Relaxed surfaces of Fe7Co (Im-3m)

Miller indices refer to the conventional cell with roughly a = 5.7 Å. A slab's termination, or an adsorbate's site, needn't be the most stable one. Unless it was free, the lattice is the bulk crystal's, which may come from another functional.

A (110) slab with H added as an adsorbate (9 Co, 63 Fe and 1 H atoms, net moment 187.1 μB), relaxed in r2SCAN with the first 36 atoms held:
73
Lattice="-6.5746 4.6489 0 -1.6436 -9.2979 0 0 0 24.2053" pbc="T T F"
Fe -2.465 -6.973 5.798
Fe -5.753 -4.649 5.798
Fe -0.822 -4.649 5.798
Fe -6.575 -2.324 5.824
Fe -4.109 -2.324 5.798
Fe -1.644 -2.324 5.824
Fe -2.465 0 5.798
Fe -5.753 2.324 5.798
Fe -3.287 2.324 5.824
Co -3.287 -4.649 5.897
Co -4.931 0 5.897
Co 0 0 5.897
Fe -4.11 -5.812 7.83
Fe -1.637 -5.816 7.816
Fe -7.396 -3.486 7.83
Fe -4.938 -3.482 7.816
Fe -2.465 -3.486 7.83
Fe -5.754 -1.163 7.83
Fe -3.28 -1.167 7.816
Fe -0.823 -1.163 7.83
Fe -6.582 1.167 7.816
Fe -4.108 1.163 7.83
Fe -1.651 1.167 7.816
Fe -4.924 3.482 7.816
Fe -2.465 -6.973 9.846
Fe -5.753 -4.649 9.846
Fe -3.287 -4.649 9.846
Fe -0.822 -4.649 9.846
Co -6.575 -2.324 9.846
Fe -4.109 -2.324 9.846
Co -1.644 -2.324 9.846
Fe -4.931 0 9.846
Fe -2.465 0 9.846
Fe 0 0 9.846
Fe -5.753 2.324 9.846
Co -3.287 2.324 9.846
Fe -4.112 -5.816 11.852
Fe -1.646 -5.809 11.865
Fe -7.396 -3.485 11.852
Fe -4.93 -3.487 11.862
Fe -2.462 -3.482 11.852
Fe -5.754 -1.163 11.852
Fe -3.288 -1.161 11.862
Fe -0.824 -1.165 11.856
Fe -6.575 1.162 11.864
Fe -4.108 1.165 11.856
Fe -1.644 1.162 11.864
Fe -4.932 3.487 11.862
Fe -2.468 -6.972 13.891
Co -8.216 -4.643 13.877
Fe -5.752 -4.649 13.884
Co -3.29 -4.647 13.872
Fe -0.824 -4.647 13.891
Fe -6.578 -2.322 13.863
Fe -4.108 -2.325 13.884
Fe -1.645 -2.324 13.881
Co -4.935 -0.004 13.877
Fe -2.467 0.001 13.886
Fe -5.754 2.326 13.886
Fe -3.289 2.326 13.881
Fe -4.085 -5.773 15.849
Fe -2.493 -3.522 15.849
Fe -0.793 -1.121 15.849
Fe -4.138 1.121 15.849
Fe -1.635 -5.817 15.911
Fe -7.416 -3.522 15.867
Fe -4.965 -3.462 15.909
Fe -3.26 -1.175 15.912
Fe -5.726 -1.133 15.867
Fe -6.591 1.18 15.913
Fe -1.666 1.172 15.913
Fe -4.91 3.465 15.912
H -6.244 -2.559 16.849

A (110) slab with O added as an adsorbate (9 Co, 63 Fe and 1 O atoms, net moment 187.5 μB), relaxed in r2SCAN with the first 36 atoms held:
73
Lattice="-6.5746 4.6489 0 -1.6436 -9.2979 0 0 0 24.2053" pbc="T T F"
Fe -2.465 -6.973 5.798
Fe -5.753 -4.649 5.798
Fe -0.822 -4.649 5.798
Fe -6.575 -2.324 5.824
Fe -4.109 -2.324 5.798
Fe -1.644 -2.324 5.824
Fe -2.465 0 5.798
Fe -5.753 2.324 5.798
Fe -3.287 2.324 5.824
Co -3.287 -4.649 5.897
Co -4.931 0 5.897
Co 0 0 5.897
Fe -4.11 -5.812 7.83
Fe -1.637 -5.816 7.816
Fe -7.396 -3.486 7.83
Fe -4.938 -3.482 7.816
Fe -2.465 -3.486 7.83
Fe -5.754 -1.163 7.83
Fe -3.28 -1.167 7.816
Fe -0.823 -1.163 7.83
Fe -6.582 1.167 7.816
Fe -4.108 1.163 7.83
Fe -1.651 1.167 7.816
Fe -4.924 3.482 7.816
Fe -2.465 -6.973 9.846
Fe -5.753 -4.649 9.846
Fe -3.287 -4.649 9.846
Fe -0.822 -4.649 9.846
Co -6.575 -2.324 9.846
Fe -4.109 -2.324 9.846
Co -1.644 -2.324 9.846
Fe -4.931 0 9.846
Fe -2.465 0 9.846
Fe 0 0 9.846
Fe -5.753 2.324 9.846
Co -3.287 2.324 9.846
Fe -4.105 1.167 11.849
Fe -3.284 -8.135 11.862
Fe -4.111 -5.81 11.858
Fe -1.646 -5.81 11.867
Fe -7.393 -3.482 11.851
Fe -4.93 -3.486 11.864
Fe -2.465 -3.481 11.859
Fe -5.754 -1.165 11.857
Fe -3.29 -1.162 11.865
Fe -0.827 -1.168 11.854
Fe -6.573 1.162 11.865
Fe -4.935 3.486 11.862
Fe -2.465 -6.964 13.901
Fe -5.764 -4.649 13.883
Co -3.29 -4.637 13.882
Fe -0.828 -4.645 13.887
Fe -6.582 -2.326 13.874
Fe -4.11 -2.329 13.899
Fe -1.655 -2.327 13.886
Co -4.932 0.01 13.868
Fe -2.47 0.006 13.883
Co -0.007 0 13.862
Fe -5.763 2.317 13.898
Fe -3.291 2.328 13.864
Fe -4.128 -5.766 15.813
Fe -5.727 -1.141 15.806
Fe -0.833 -1.116 15.819
Fe -3.31 -8.099 15.914
Fe -7.448 -3.534 15.855
Fe -5.006 -3.461 15.916
Fe -3.304 -1.134 15.907
Fe -4.116 1.169 15.857
Fe -4.937 3.465 15.911
Fe -1.647 -5.827 15.975
Fe -2.574 -3.452 15.974
Fe -6.585 1.194 15.973
O -1.291 -4.316 17.053

A (110) slab with O added as an adsorbate (9 Co, 63 Fe and 1 O atoms, net moment 187.7 μB), relaxed in r2SCAN with the first 36 atoms held:
73
Lattice="-6.5746 4.6489 0 -1.6436 -9.2979 0 0 0 24.2053" pbc="T T F"
Fe -1.624 -5.825 5.789
Fe -4.951 -3.473 5.789
Fe -3.267 -1.176 5.789
Fe -6.595 1.176 5.789
Fe -1.664 1.176 5.789
Fe -4.911 3.473 5.789
Fe -4.088 -5.782 5.855
Fe -7.417 -3.516 5.855
Fe -2.486 -3.516 5.855
Fe -5.732 -1.133 5.855
Fe -0.801 -1.133 5.855
Fe -4.13 1.133 5.855
Fe -2.465 -6.973 7.817
Fe -5.753 -4.649 7.817
Co -3.287 -4.649 7.832
Fe -0.822 -4.649 7.817
Fe -6.575 -2.324 7.827
Fe -4.109 -2.324 7.817
Fe -1.644 -2.324 7.827
Co -4.931 0 7.832
Fe -2.465 0 7.817
Co 0 0 7.832
Fe -5.753 2.324 7.817
Fe -3.287 2.324 7.827
Fe -4.109 -5.811 9.846
Fe -1.644 -5.811 9.846
Fe -7.396 -3.487 9.846
Fe -4.931 -3.487 9.846
Fe -2.465 -3.487 9.846
Fe -5.753 -1.162 9.846
Fe -3.287 -1.162 9.846
Fe -0.822 -1.162 9.846
Fe -6.575 1.162 9.846
Fe -4.109 1.162 9.846
Fe -1.644 1.162 9.846
Fe -4.931 3.487 9.846
Fe -1.646 -9.295 11.859
Co -4.93 -6.969 11.854
Fe -2.465 -6.97 11.864
Fe -0.825 -4.651 11.864
Fe -5.754 -4.648 11.862
Fe -3.288 -4.648 11.866
Co -6.576 -2.323 11.859
Fe -4.11 -2.324 11.862
Co -1.647 -2.327 11.854
Fe -4.935 0.002 11.859
Fe -2.467 0.003 11.857
Fe -5.756 2.325 11.857
Fe -4.115 -5.809 13.889
Fe -1.635 -5.817 13.898
Fe -7.391 -3.475 13.88
Fe -4.935 -3.484 13.876
Fe -2.47 -3.481 13.889
Fe -5.762 -1.171 13.88
Fe -3.285 -1.161 13.881
Fe -0.828 -1.16 13.866
Fe -6.584 1.17 13.886
Fe -4.113 1.168 13.866
Fe -1.655 1.169 13.886
Fe -4.931 3.484 13.881
Co -3.281 -4.653 15.843
Co -4.958 0.029 15.782
Co -0.036 0.016 15.782
Fe -2.476 -6.956 15.892
Fe -5.819 -4.699 15.935
Fe -0.842 -4.645 15.892
Fe -1.629 -2.301 15.886
Fe -4.084 -2.245 15.935
Fe -2.486 -0.018 15.9
Fe -3.304 2.303 15.886
Fe -5.743 2.35 15.9
Fe -6.612 -2.298 16.013
O -5.249 -3.262 17.002

A (110) slab (9 Co and 63 Fe atoms, net moment 187.2 μB), relaxed in r2SCAN with the first 36 atoms held:
72
Lattice="-6.5746 4.6489 0 -1.6436 -9.2979 0 0 0 24.2053" pbc="T T F"
Fe -2.465 -6.973 5.798
Fe -5.753 -4.649 5.798
Fe -0.822 -4.649 5.798
Fe -6.575 -2.324 5.824
Fe -4.109 -2.324 5.798
Fe -1.644 -2.324 5.824
Fe -2.465 0 5.798
Fe -5.753 2.324 5.798
Fe -3.287 2.324 5.824
Co -3.287 -4.649 5.897
Co -4.931 0 5.897
Co 0 0 5.897
Fe -4.11 -5.812 7.83
Fe -1.637 -5.816 7.816
Fe -7.396 -3.486 7.83
Fe -4.938 -3.482 7.816
Fe -2.465 -3.486 7.83
Fe -5.754 -1.163 7.83
Fe -3.28 -1.167 7.816
Fe -0.823 -1.163 7.83
Fe -6.582 1.167 7.816
Fe -4.108 1.163 7.83
Fe -1.651 1.167 7.816
Fe -4.924 3.482 7.816
Fe -2.465 -6.973 9.846
Fe -5.753 -4.649 9.846
Fe -3.287 -4.649 9.846
Fe -0.822 -4.649 9.846
Co -6.575 -2.324 9.846
Fe -4.109 -2.324 9.846
Co -1.644 -2.324 9.846
Fe -4.931 0 9.846
Fe -2.465 0 9.846
Fe 0 0 9.846
Fe -5.753 2.324 9.846
Co -3.287 2.324 9.846
Fe -4.115 -5.812 11.853
Fe -1.649 -5.807 11.864
Fe -7.397 -3.48 11.853
Fe -4.933 -3.485 11.863
Fe -2.466 -3.48 11.854
Fe -5.759 -1.163 11.854
Fe -3.292 -1.158 11.863
Fe -0.828 -1.164 11.853
Fe -6.577 1.164 11.863
Fe -4.11 1.169 11.853
Fe -1.645 1.164 11.863
Fe -4.936 3.491 11.863
Fe -2.473 -6.967 13.888
Fe -5.76 -4.644 13.888
Co -3.295 -4.643 13.869
Fe -0.828 -4.643 13.89
Fe -6.582 -2.319 13.875
Fe -4.117 -2.318 13.888
Fe -1.652 -2.319 13.877
Co -4.938 0.006 13.869
Fe -2.472 0.007 13.888
Co -0.007 0.006 13.869
Fe -5.76 2.33 13.888
Fe -3.295 2.331 13.874
Fe -4.1 -5.77 15.843
Fe -7.429 -3.511 15.847
Fe -5.74 -1.122 15.844
Fe -0.811 -1.121 15.845
Fe -4.139 1.14 15.847
Fe -3.316 -8.109 15.914
Fe -1.634 -5.818 15.917
Fe -4.965 -3.462 15.912
Fe -2.501 -3.506 15.853
Fe -3.278 -1.167 15.913
Fe -6.604 1.187 15.918
Fe -4.923 3.476 15.913

A (110) slab with N added as an adsorbate (9 Co, 63 Fe and 1 N atoms, net moment 186 μB), relaxed in r2SCAN with the first 36 atoms held:
73
Lattice="-6.5746 4.6489 0 -1.6436 -9.2979 0 0 0 24.2053" pbc="T T F"
Fe -2.465 -6.973 5.798
Fe -5.753 -4.649 5.798
Fe -0.822 -4.649 5.798
Fe -6.575 -2.324 5.824
Fe -4.109 -2.324 5.798
Fe -1.644 -2.324 5.824
Fe -2.465 0 5.798
Fe -5.753 2.324 5.798
Fe -3.287 2.324 5.824
Co -3.287 -4.649 5.897
Co -4.931 0 5.897
Co 0 0 5.897
Fe -4.11 -5.812 7.83
Fe -1.637 -5.816 7.816
Fe -7.396 -3.486 7.83
Fe -4.938 -3.482 7.816
Fe -2.465 -3.486 7.83
Fe -5.754 -1.163 7.83
Fe -3.28 -1.167 7.816
Fe -0.823 -1.163 7.83
Fe -6.582 1.167 7.816
Fe -4.108 1.163 7.83
Fe -1.651 1.167 7.816
Fe -4.924 3.482 7.816
Fe -2.465 -6.973 9.846
Fe -5.753 -4.649 9.846
Fe -3.287 -4.649 9.846
Fe -0.822 -4.649 9.846
Co -6.575 -2.324 9.846
Fe -4.109 -2.324 9.846
Co -1.644 -2.324 9.846
Fe -4.931 0 9.846
Fe -2.465 0 9.846
Fe 0 0 9.846
Fe -5.753 2.324 9.846
Co -3.287 2.324 9.846
Fe -0.83 -1.172 11.836
Fe -4.103 1.173 11.836
Fe -3.282 -8.132 11.858
Fe -6.575 -5.803 11.858
Fe -4.111 -5.811 11.856
Fe -1.646 -5.809 11.875
Fe -7.389 -3.475 11.866
Fe -4.93 -3.487 11.875
Fe -2.466 -3.485 11.856
Fe -5.762 -1.173 11.866
Fe -3.295 -1.164 11.858
Fe -6.576 1.156 11.858
Co -4.918 0.023 13.84
Co -0.017 -0.02 13.84
Fe -4.929 -6.967 13.872
Fe -2.473 -6.974 13.903
Fe -5.754 -4.654 13.903
Co -3.289 -4.648 13.881
Fe -0.824 -4.642 13.903
Fe -6.576 -2.323 13.944
Fe -4.105 -2.322 13.903
Fe -1.649 -2.329 13.872
Fe -2.467 0.001 13.865
Fe -5.755 2.326 13.865
Fe -0.807 -1.136 15.842
Fe -4.129 1.139 15.842
Fe -1.573 -5.861 15.923
Fe -4.06 -5.737 15.873
Fe -7.578 -3.739 15.872
Fe -2.519 -3.558 15.873
Fe -5.006 -3.434 15.924
Fe -3.208 -1.164 15.903
Fe -5.576 -0.906 15.872
Fe -6.607 1.241 15.904
Fe -1.728 1.167 15.904
Fe -4.903 3.412 15.903
N -6.577 -2.323 16.332

A (110) slab with N added as an adsorbate (9 Co, 63 Fe and 1 N atoms, net moment 185.8 μB), relaxed in r2SCAN with the first 36 atoms held:
73
Lattice="-6.5746 4.6489 0 -1.6436 -9.2979 0 0 0 24.2053" pbc="T T F"
Fe -2.465 -6.973 5.798
Fe -5.753 -4.649 5.798
Fe -0.822 -4.649 5.798
Fe -6.575 -2.324 5.824
Fe -4.109 -2.324 5.798
Fe -1.644 -2.324 5.824
Fe -2.465 0 5.798
Fe -5.753 2.324 5.798
Fe -3.287 2.324 5.824
Co -3.287 -4.649 5.897
Co -4.931 0 5.897
Co 0 0 5.897
Fe -4.11 -5.812 7.83
Fe -1.637 -5.816 7.816
Fe -7.396 -3.486 7.83
Fe -4.938 -3.482 7.816
Fe -2.465 -3.486 7.83
Fe -5.754 -1.163 7.83
Fe -3.28 -1.167 7.816
Fe -0.823 -1.163 7.83
Fe -6.582 1.167 7.816
Fe -4.108 1.163 7.83
Fe -1.651 1.167 7.816
Fe -4.924 3.482 7.816
Fe -2.465 -6.973 9.846
Fe -5.753 -4.649 9.846
Fe -3.287 -4.649 9.846
Fe -0.822 -4.649 9.846
Co -6.575 -2.324 9.846
Fe -4.109 -2.324 9.846
Co -1.644 -2.324 9.846
Fe -4.931 0 9.846
Fe -2.465 0 9.846
Fe 0 0 9.846
Fe -5.753 2.324 9.846
Co -3.287 2.324 9.846
Fe -3.281 -8.134 11.845
Fe -4.11 -5.811 11.85
Fe -4.109 1.162 11.85
Fe -4.937 3.485 11.845
Fe -1.643 -5.807 11.865
Fe -7.39 -3.477 11.85
Fe -4.923 -3.478 11.87
Fe -2.462 -3.484 11.865
Fe -5.756 -1.165 11.865
Fe -3.296 -1.171 11.87
Fe -0.829 -1.172 11.85
Fe -6.575 1.158 11.865
Fe -2.465 -6.969 13.883
Fe -5.768 -4.668 13.851
Co -3.29 -4.652 13.886
Fe -0.822 -4.649 13.898
Fe -6.58 -2.324 13.896
Fe -4.109 -2.324 13.929
Fe -1.639 -2.325 13.896
Co -4.929 0.003 13.886
Fe -2.45 0.019 13.851
Co 0 0 13.855
Fe -5.753 2.32 13.883
Fe -3.287 2.324 13.855
Fe -4.067 -5.84 15.835
Fe -7.48 -3.519 15.845
Fe -0.738 -1.13 15.845
Fe -4.152 1.191 15.835
Fe -6.549 -5.817 15.902
Fe -1.586 -5.771 15.926
Fe -5.123 -3.725 15.921
Fe -2.553 -3.467 15.891
Fe -5.665 -1.182 15.891
Fe -3.095 -0.924 15.921
Fe -6.632 1.122 15.926
Fe -1.67 1.168 15.902
N -4.109 -2.324 16.36

A (110) slab with N added as an adsorbate (9 Co, 63 Fe and 1 N atoms, net moment 185.9 μB), relaxed in r2SCAN with the first 36 atoms held:
73
Lattice="-6.5746 4.6489 0 -1.6436 -9.2979 0 0 0 24.2053" pbc="T T F"
Fe -2.465 -6.973 5.798
Fe -5.753 -4.649 5.798
Fe -0.822 -4.649 5.798
Fe -6.575 -2.324 5.824
Fe -4.109 -2.324 5.798
Fe -1.644 -2.324 5.824
Fe -2.465 0 5.798
Fe -5.753 2.324 5.798
Fe -3.287 2.324 5.824
Co -3.287 -4.649 5.897
Co -4.931 0 5.897
Co 0 0 5.897
Fe -4.11 -5.812 7.83
Fe -1.637 -5.816 7.816
Fe -7.396 -3.486 7.83
Fe -4.938 -3.482 7.816
Fe -2.465 -3.486 7.83
Fe -5.754 -1.163 7.83
Fe -3.28 -1.167 7.816
Fe -0.823 -1.163 7.83
Fe -6.582 1.167 7.816
Fe -4.108 1.163 7.83
Fe -1.651 1.167 7.816
Fe -4.924 3.482 7.816
Fe -2.465 -6.973 9.846
Fe -5.753 -4.649 9.846
Fe -3.287 -4.649 9.846
Fe -0.822 -4.649 9.846
Co -6.575 -2.324 9.846
Fe -4.109 -2.324 9.846
Co -1.644 -2.324 9.846
Fe -4.931 0 9.846
Fe -2.465 0 9.846
Fe 0 0 9.846
Fe -5.753 2.324 9.846
Co -3.287 2.324 9.846
Fe -4.112 -5.804 11.845
Fe -7.404 -3.486 11.845
Fe -1.647 -5.802 11.866
Fe -4.933 -3.479 11.866
Fe -2.466 -3.476 11.862
Fe -5.758 -1.158 11.852
Fe -3.291 -1.16 11.868
Fe -0.832 -1.165 11.862
Fe -6.582 1.168 11.868
Fe -4.115 1.166 11.852
Fe -1.652 1.161 11.866
Fe -4.94 3.487 11.866
Fe -4.929 -6.947 13.841
Fe -6.599 -2.335 13.841
Co -4.943 0.009 13.847
Fe -2.477 -6.965 13.88
Fe -5.764 -4.641 13.88
Co -3.292 -4.632 13.882
Fe -0.829 -4.641 13.91
Fe -4.122 -2.312 13.909
Fe -1.654 -2.317 13.894
Fe -2.481 0.008 13.909
Co -0.017 -0.001 13.882
Fe -5.763 2.328 13.91
Fe -4.118 -5.79 15.83
Fe -7.419 -3.485 15.83
Fe -5.853 -1.27 15.836
Fe -4.041 1.293 15.836
Fe -3.287 -8.108 15.921
Fe -6.581 -5.779 15.92
Fe -1.676 -5.816 15.92
Fe -4.957 -3.496 15.921
Fe -2.458 -3.441 15.873
Fe -0.863 -1.185 15.873
Fe -3.376 -1.099 15.996
Fe -6.52 1.124 15.994
N -4.951 0.014 16.69

A (100) slab (4 Co and 28 Fe atoms, net moment 85.3 μB), relaxed in r2SCAN with the first 16 atoms held:
32
Lattice="5.6938 0 0 0 5.6938 0 0 0 24.1041" pbc="T T F"
Co 0 0 9.917
Fe 2.847 0 9.917
Fe 0 2.847 9.917
Fe 2.847 2.847 9.917
Fe 1.423 1.423 11.34
Fe 4.27 1.423 11.34
Fe 1.423 4.27 11.34
Fe 4.27 4.27 11.34
Fe 0 0 12.764
Fe 2.847 0 12.764
Fe 0 2.847 12.764
Co 2.847 2.847 12.764
Fe 1.423 1.423 14.187
Fe 4.27 1.423 14.187
Fe 1.423 4.27 14.187
Fe 4.27 4.27 14.187
Fe 0 0 7.077
Fe 2.847 0 7.074
Fe 0 2.847 7.074
Co 2.847 2.847 7.18
Fe 1.423 1.423 8.457
Fe 4.271 1.423 8.457
Fe 1.423 4.271 8.457
Fe 4.271 4.271 8.457
Co 0 0 15.648
Fe 2.847 0 15.651
Fe 0 2.847 15.651
Fe 2.847 2.847 15.67
Fe 1.409 1.409 16.992
Fe 4.285 1.409 16.992
Fe 1.409 4.285 16.992
Fe 4.285 4.285 16.992

A (310) slab (6 Co and 42 Fe atoms, net moment 127.6 μB), relaxed in r2SCAN with the first 16 atoms held:
48
Lattice="5.6938 0 0 -2.8469 9.0026 0 0 0 24.0429" pbc="T T F"
Fe 0 0.9 10.671
Fe 2.847 0.9 10.671
Fe -1.423 5.402 10.671
Fe 1.423 5.402 10.671
Co 0 3.601 11.571
Fe 2.847 3.601 11.571
Fe -1.423 8.102 11.571
Fe 1.423 8.102 11.571
Fe 1.423 1.801 12.472
Fe 4.27 1.801 12.472
Fe 0 6.302 12.472
Fe 2.847 6.302 12.472
Fe 0 0 13.372
Co 2.847 0 13.372
Fe -1.423 4.501 13.372
Fe 1.423 4.501 13.372
Fe 1.446 3.626 7.149
Fe 4.248 3.626 7.149
Fe 0 8.225 7.129
Fe 2.847 8.2 7.085
Fe 0 1.777 7.882
Fe -1.439 6.331 7.923
Fe 1.439 6.331 7.923
Co 2.847 1.83 7.989
Fe 0 4.503 8.825
Fe 1.416 0.006 8.861
Fe 4.278 0.006 8.861
Fe 2.847 4.52 8.862
Fe 1.418 2.702 9.764
Fe 4.275 2.702 9.764
Fe 0 7.195 9.753
Co 2.847 7.2 9.761
Fe 0 2.708 14.287
Fe 2.847 2.707 14.295
Fe -1.423 7.215 14.297
Fe 1.423 7.215 14.297
Fe 1.434 0.882 15.178
Fe 4.259 0.882 15.178
Fe 0 5.388 15.197
Co 2.847 5.381 15.189
Fe 1.449 3.569 16.133
Fe 4.244 3.569 16.133
Fe 0 8.082 16.184
Fe 2.847 8.122 16.187
Co 0 1.675 16.846
Fe 2.847 1.65 16.942
Fe -1.443 6.195 16.911
Fe 1.443 6.195 16.911

A (211) slab (5 Co and 35 Fe atoms, net moment 105.5 μB), relaxed in r2SCAN with the first 16 atoms held:
40
Lattice="4.9309 0 0 0 8.0522 0 0 0 24.6001" pbc="T T F"
Fe 0.822 2.013 10.557
Fe 3.287 2.013 10.557
Fe 0.822 6.039 10.557
Fe 3.287 6.039 10.557
Co 1.644 0 11.719
Fe 4.109 0 11.719
Fe 1.644 4.026 11.719
Fe 4.109 4.026 11.719
Fe 0 2.013 12.881
Fe 2.465 2.013 12.881
Fe 0 6.039 12.881
Fe 2.465 6.039 12.881
Fe 0.822 0 14.043
Fe 3.287 0 14.043
Fe 0.822 4.026 14.043
Co 3.287 4.026 14.043
Fe 0.659 0 7.099
Fe 0.607 4.026 7.134
Fe 3.071 4.026 7.067
Co 3.158 0 7.213
Fe 1.658 2.024 8.17
Fe 4.123 2.028 8.182
Fe 1.658 6.028 8.17
Fe 4.123 6.024 8.182
Fe 2.448 0 9.39
Fe 4.921 0 9.384
Fe 2.451 4.026 9.381
Co 4.914 4.026 9.391
Fe 1.658 2.009 15.217
Fe 4.121 2.026 15.213
Fe 1.658 6.043 15.217
Fe 4.121 6.026 15.213
Co 0.004 0 16.381
Fe 2.497 0 16.439
Fe 2.441 4.026 16.388
Fe 4.913 4.026 16.471
Fe 0.981 1.911 17.476
Fe 3.447 2.072 17.501
Fe 3.447 5.98 17.501
Fe 0.981 6.141 17.476

A (321) slab (7 Co and 49 Fe atoms, net moment 147.2 μB), relaxed in r2SCAN with the first 20 atoms held:
56
Lattice="4.9309 0 0 -1.6436 12.2999 0 0 0 24.7921" pbc="T T F"
Fe 1.644 2.196 10.874
Fe 4.109 2.196 10.874
Fe 0.822 8.346 10.874
Fe 3.287 8.346 10.874
Fe 0 0 11.635
Fe 2.465 0 11.635
Fe -0.822 6.15 11.635
Co 1.644 6.15 11.635
Fe 0 3.954 12.396
Fe 2.465 3.954 12.396
Fe -0.822 10.104 12.396
Fe 1.644 10.104 12.396
Fe 0.822 1.757 13.157
Co 3.287 1.757 13.157
Fe 0 7.907 13.157
Fe 2.465 7.907 13.157
Fe 0.822 5.711 13.918
Fe 3.287 5.711 13.918
Fe 0 11.861 13.918
Fe 2.465 11.861 13.918
Fe 1.506 0.877 7.133
Fe 3.972 1.008 7.159
Fe 3.268 11.05 7.805
Fe 3.944 4.738 7.862
Fe 1.477 4.911 7.862
Fe 0.806 11.002 7.874
Fe 2.437 2.684 8.543
Fe 1.649 8.751 8.533
Co -0.005 2.669 8.595
Fe -0.816 8.82 8.588
Fe 0.034 6.59 9.272
Fe 2.5 6.586 9.347
Fe 0.803 0.448 9.359
Fe 3.268 0.461 9.351
Fe 0.815 4.413 10.117
Fe 3.276 4.396 10.11
Co -0.003 10.541 10.108
Fe 2.46 10.535 10.09
Fe 1.66 3.526 14.693
Fe 4.116 3.515 14.687
Fe 0.826 9.654 14.685
Co 3.299 9.653 14.676
Fe 0.013 1.311 15.44
Fe 2.485 1.303 15.426
Fe -0.862 7.442 15.504
Fe 1.595 7.461 15.491
Co 0.041 5.247 16.14
Fe -0.849 11.381 16.239
Fe 1.618 11.372 16.236
Fe 2.495 5.305 16.254
Fe 0.851 3.079 16.944
Fe 2.664 9.215 16.891
Fe 3.333 3.049 16.956
Fe 0.198 9.218 16.963
Co 1.74 0.905 17.555
Fe 4.243 0.82 17.667

A (111) slab (7 Co and 49 Fe atoms, net moment 148 μB), relaxed in r2SCAN with the first 24 atoms held:
56
Lattice="8.0522 0 0 4.0261 6.9734 0 0 0 24.8237" pbc="T T F"
Fe 4.026 2.324 10.357
Fe 8.052 2.324 10.357
Fe 6.039 5.811 10.357
Fe 10.065 5.811 10.357
Co 0 0 11.179
Fe 4.026 0 11.179
Fe 2.013 3.487 11.179
Fe 6.039 3.487 11.179
Fe 2.013 1.162 12.001
Fe 6.039 1.162 12.001
Fe 4.026 4.649 12.001
Fe 8.052 4.649 12.001
Co 4.026 2.324 12.823
Fe 8.052 2.324 12.823
Fe 6.039 5.811 12.823
Fe 10.065 5.811 12.823
Fe 0 0 13.645
Fe 4.026 0 13.645
Fe 2.013 3.487 13.645
Fe 6.039 3.487 13.645
Fe 2.013 1.162 14.466
Fe 6.039 1.162 14.466
Fe 4.026 4.649 14.466
Co 8.052 4.649 14.466
Fe 2.193 1.266 7.125
Fe 5.86 1.266 7.125
Fe 4.026 4.442 7.125
Fe 8.052 4.649 7.211
Fe 8.052 2.268 7.879
Fe 5.99 5.839 7.879
Fe 10.114 5.839 7.879
Co 4.026 2.324 8.033
Fe 6.077 3.508 8.589
Fe 10.028 3.508 8.589
Fe 8.052 6.93 8.589
Fe 0 0 8.705
Fe 2.017 1.165 9.508
Fe 6.035 1.165 9.508
Fe 4.026 4.644 9.508
Co 8.052 4.649 9.542
Fe 4.026 2.324 15.274
Fe 8.052 2.325 15.3
Fe 6.039 5.811 15.3
Fe 10.065 5.811 15.3
Co 0 0 16.21
Fe 4.026 0.007 16.215
Fe 2.019 3.483 16.215
Fe 6.033 3.483 16.215
Fe 1.999 1.154 16.89
Fe 6.054 1.154 16.89
Fe 8.052 4.649 16.867
Fe 4.026 4.666 16.89
Co 4.026 2.324 17.556
Fe 8.052 2.347 17.67
Fe 6.059 5.8 17.67
Fe 10.045 5.8 17.67

A (411) slab (8 Co and 56 Fe atoms, net moment 168.9 μB), relaxed in r2SCAN with the first 24 atoms held:
64
Lattice="8.0522 0 0 -4.0261 8.5407 0 0 0 24.2053" pbc="T T F"
Fe 0 1.898 10.425
Co 4.026 1.898 10.425
Fe -2.013 6.168 10.425
Fe 2.013 6.168 10.425
Fe 2.013 3.796 11.096
Fe 6.039 3.796 11.096
Fe 0 8.066 11.096
Fe 4.026 8.066 11.096
Fe 2.013 1.423 11.767
Fe 6.039 1.423 11.767
Co 0 5.694 11.767
Fe 4.026 5.694 11.767
Fe 0 3.321 12.438
Fe 4.026 3.321 12.438
Fe -2.013 7.592 12.438
Fe 2.013 7.592 12.438
Co 0 0.949 13.109
Fe 4.026 0.949 13.109
Fe -2.013 5.219 13.109
Fe 2.013 5.219 13.109
Fe 2.013 2.847 13.78
Fe 6.039 2.847 13.78
Fe 0 7.117 13.78
Fe 4.026 7.117 13.78
Fe 2.014 1.186 7.089
Fe 6.038 1.186 7.089
Fe 0 5.261 7.15
Fe 4.026 5.421 7.131
Fe 4.026 2.927 7.707
Co 0 2.897 7.819
Fe -2.047 7.2 7.759
Fe 2.047 7.2 7.759
Fe 0 0.461 8.325
Fe 4.026 0.5 8.341
Fe -2.044 4.742 8.339
Fe 2.044 4.742 8.339
Fe 0 6.643 9.047
Fe 2.014 2.383 9.09
Fe 6.039 2.383 9.09
Co 4.026 6.661 9.093
Fe 2.014 0.004 9.733
Fe 6.039 0.004 9.733
Fe 0 4.278 9.746
Fe 4.026 4.264 9.746
Fe 1.998 0.48 14.467
Fe 6.055 0.48 14.467
Fe 0 4.745 14.458
Co 4.026 4.742 14.456
Fe 0 2.365 15.109
Fe 4.026 2.358 15.124
Fe -2.014 6.637 15.13
Fe 2.014 6.637 15.13
Fe 2.023 4.259 15.846
Fe 6.029 4.259 15.846
Co 0 8.515 15.822
Fe 0 0.005 15.891
Fe 4.026 6.088 16.438
Fe 2.032 1.869 16.493
Fe 6.02 1.869 16.493
Fe 0 6.097 16.468
Co 0 3.621 17.002
Fe 4.026 3.65 17.102
Fe -1.955 7.95 17.057
Fe 1.955 7.95 17.057
